Relaxed crystal structures

Mg2PdAg (P4/mmm), relaxed in r2SCAN+rVV10:
{"group": "P4/mmm", "cell": {"a": 3.187, "c": 6.566}, "sites": [["Mg", "2g", 0, 0, 0.234], ["Pd", "1c", 0.5, 0.5, 0], ["Ag", "1d", 0.5, 0.5, 0.5]]}

SrMg2Pd (Cmcm), relaxed in r2SCAN+rVV10:
{"group": "Cmcm", "cell": {"a": 4.388, "b": 11.19, "c": 8.161}, "sites": [["Sr", "4c", 0, 0.4473, 0.25], ["Pd", "4c", 0, 0.7284, 0.25], ["Mg", "8f", 0, 0.1662, 0.0602]]}

Mg2PtSi (P63/mmc), relaxed in r2SCAN+rVV10:
{"group": "P6_3/mmc", "cell": {"a": 4.269, "c": 8.481}, "sites": [["Pt", "2c", "1/3", "2/3", 0.25], ["Si", "2b", 0, 0, 0.25], ["Mg", "4f", "1/3", "2/3", 0.5847]]}

Mg2PtTe (R-3m), relaxed in r2SCAN+rVV10:
{"group": "R-3m", "cell": {"a": 3.962, "c": 19.402}, "sites": [["Pt", "3a", 0, 0, 0], ["Te", "3b", 0, 0, 0.5], ["Mg", "6c", 0, 0, 0.2604]]}

MgPt (Fm-3m), relaxed in r2SCAN+rVV10:
{"group": "Fm-3m", "cell": {"a": 5.242}, "sites": [["Mg", "4a", 0, 0, 0], ["Pt", "4b", 0.5, 0.5, 0.5]]}

Mg2PoTe (P3m1), relaxed in r2SCAN+rVV10:
{"group": "P3m1", "cell": {"a": 4.622, "c": 7.538}, "sites": [["Mg", "1b", "1/3", "2/3", 0], ["Te", "1b", "1/3", "2/3", 0.3706], ["Mg", "1c", "2/3", "1/3", 0.4857], ["Po", "1c", "2/3", "1/3", 0.8669]]}

Mg2PoTe (P3m1), relaxed in r2SCAN:
{"group": "P3m1", "cell": {"a": 4.64, "c": 7.574}, "sites": [["Mg", "1b", "1/3", "2/3", 0], ["Te", "1b", "1/3", "2/3", 0.3704], ["Mg", "1c", "2/3", "1/3", 0.4858], ["Po", "1c", "2/3", "1/3", 0.8669]]}

Mg2PoTe (R-3m), relaxed in r2SCAN+rVV10:
{"group": "R-3m", "cell": {"a": 4.253, "c": 20.835}, "sites": [["Po", "3a", 0, 0, 0], ["Te", "3b", 0, 0, 0.5], ["Mg", "6c", 0, 0, 0.2478]]}

LaMg2Pd (Cmcm), relaxed in r2SCAN+rVV10:
{"group": "Cmcm", "cell": {"a": 4.335, "b": 10.43, "c": 8.319}, "sites": [["La", "4c", 0, 0.4399, 0.25], ["Pd", "4c", 0, 0.7217, 0.25], ["Mg", "8f", 0, 0.154, 0.0539]]}

KMg2Pt (Cmcm), relaxed in r2SCAN+rVV10:
{"group": "Cmcm", "cell": {"a": 4.423, "b": 12.633, "c": 7.681}, "sites": [["K", "4c", 0, 0.4517, 0.25], ["Pt", "4c", 0, 0.7197, 0.25], ["Mg", "8f", 0, 0.1832, 0.0608]]}
